Relaxed structures: Fm-3m Ag(100) on P63/mmc InSe(0001)

5 cells of Ag(100) on 3 of InSe(0001), with [001] along [11-20]; the film is strained by +2.5% and −1.4% in the plane and −0.6% along its normal. The learned potential PET-MAD placed the film on the substrate, for up to three pairs of terminations. DFT then relaxed up to 6 Å on each side of the interface, with the rest of the substrate held and the rest of the film rigid, and the same atoms of each slab alone.

The interface (Ag30In18Se18), relaxed in r2SCAN+rVV10:
66
Lattice="4.0256 0 0 -2.0128 10.4589 0 0 0 48" pbc="T T F"
Se 0.006 2.33 6.533
Se 2.019 5.816 6.533
Se 0.006 9.303 6.533
In 2.019 1.17 7.803
In 0.006 4.656 7.803
In 2.019 8.142 7.803
In 2.013 1.162 10.601
In 0 4.648 10.601
In 2.013 8.135 10.601
Se 0 2.324 11.868
Se 2.013 5.811 11.868
Se 0 9.297 11.868
Se 2.013 1.162 14.997
Se 0 4.648 14.997
Se 2.013 8.135 14.997
In 0 2.324 16.265
In 2.013 5.811 16.265
In 0 9.297 16.265
In 0 2.324 19.056
In 2.013 5.811 19.056
In 0 9.297 19.056
Se 2.013 1.162 20.324
Se 0 4.648 20.324
Se 2.013 8.135 20.324
Se 0 2.324 23.453
Se 2.013 5.811 23.453
Se 0 9.297 23.453
In 2.012 1.164 24.714
In 0 4.647 24.712
In 2.016 8.134 24.71
In 2.036 1.149 27.509
In 0.016 4.623 27.503
In 2.009 8.119 27.498
Se 2.023 5.796 28.822
Se 0.013 9.279 28.829
Se 0.013 2.308 28.85
Ag 1.046 1.274 31.414
Ag 3.054 3.368 31.412
Ag 1.047 5.457 31.419
Ag -0.957 7.545 31.41
Ag 1.055 9.645 31.415
Ag 3.049 1.269 33.407
Ag 1.059 3.372 33.406
Ag -0.944 5.456 33.406
Ag 1.053 7.552 33.405
Ag -0.98 9.645 33.403
Ag 1.046 1.28 35.42
Ag 3.067 3.362 35.421
Ag 1.058 5.458 35.423
Ag -0.96 7.551 35.418
Ag 1.045 9.643 35.423
Ag 3.064 1.275 37.455
Ag 1.052 3.367 37.455
Ag -0.961 5.458 37.455
Ag 1.052 7.55 37.455
Ag -0.961 9.642 37.455
Ag 1.049 1.272 39.491
Ag 3.062 3.364 39.491
Ag 1.049 5.456 39.491
Ag -0.964 7.548 39.491
Ag 1.049 9.64 39.491
Ag 3.06 1.274 41.484
Ag 1.048 3.366 41.484
Ag -0.965 5.458 41.484
Ag 1.048 7.55 41.484
Ag -0.965 9.641 41.484

The strained slab of Fm-3m Ag(100) alone (Ag30), relaxed in r2SCAN+rVV10:
30
Lattice="4.0256 0 0 -2.0128 10.4589 0 0 0 24" pbc="T T F"
Ag 1.053 1.276 6.975
Ag 3.066 3.368 6.975
Ag 1.053 5.46 6.975
Ag -0.96 7.551 6.975
Ag 1.053 9.643 6.975
Ag 3.066 1.276 8.963
Ag 1.053 3.368 8.963
Ag -0.96 5.459 8.963
Ag 1.053 7.551 8.963
Ag -0.96 9.643 8.963
Ag 1.054 1.275 10.973
Ag 3.067 3.367 10.973
Ag 1.054 5.459 10.973
Ag -0.959 7.551 10.973
Ag 1.054 9.643 10.973
Ag 3.068 1.275 13.013
Ag 1.055 3.367 13.013
Ag -0.958 5.459 13.013
Ag 1.055 7.551 13.013
Ag -0.958 9.642 13.013
Ag 1.052 1.273 15.049
Ag 3.065 3.365 15.049
Ag 1.052 5.456 15.049
Ag -0.96 7.548 15.049
Ag 1.052 9.64 15.049
Ag 3.064 1.275 17.042
Ag 1.051 3.366 17.042
Ag -0.962 5.458 17.042
Ag 1.051 7.55 17.042
Ag -0.962 9.642 17.042
